Relaxed crystal structures

Tm2OS2 (P21/c), relaxed in r2SCAN:
{"group": "P2_1/c", "cell": {"a": 8.14, "b": 6.755, "c": 6.754, "beta": 99.62}, "sites": [["Tm", "4e", 0.0748, 0.1463, 0.3248], ["Tm", "4e", 0.3605, 0.5531, 0.2502], ["O", "4e", 0.1162, 0.0869, 0.65], ["S", "4e", 0.1814, 0.6308, 0.5804], ["S", "4e", 0.4246, 0.2226, 0.4693]]}

Tm2O2S (P-3m1), relaxed in r2SCAN:
{"group": "P-3m1", "cell": {"a": 3.712, "c": 6.487}, "sites": [["Tm", "2d", "1/3", "2/3", 0.2841], ["O", "2d", "1/3", "2/3", 0.6289], ["S", "1a", 0, 0, 0]]}

TmNbO4 (C2/c), relaxed in r2SCAN:
{"group": "C2/c", "cell": {"a": 7.014, "b": 10.819, "c": 5.054, "beta": 132.16}, "sites": [["Tm", "4e", 0, 0.1281, 0.25], ["Nb", "4e", 0, 0.6097, 0.25], ["O", "8f", 0.165, 0.2879, 0.663], ["O", "8f", 0.2499, 0.0322, 0.7933]]}

TmPaO4 (P4/mmm), relaxed in r2SCAN:
{"group": "P4/mmm", "cell": {"a": 3.764, "c": 5.299}, "sites": [["Tm", "1a", 0, 0, 0], ["Pa", "1d", 0.5, 0.5, 0.5], ["O", "4i", 0, 0.5, 0.2554]]}
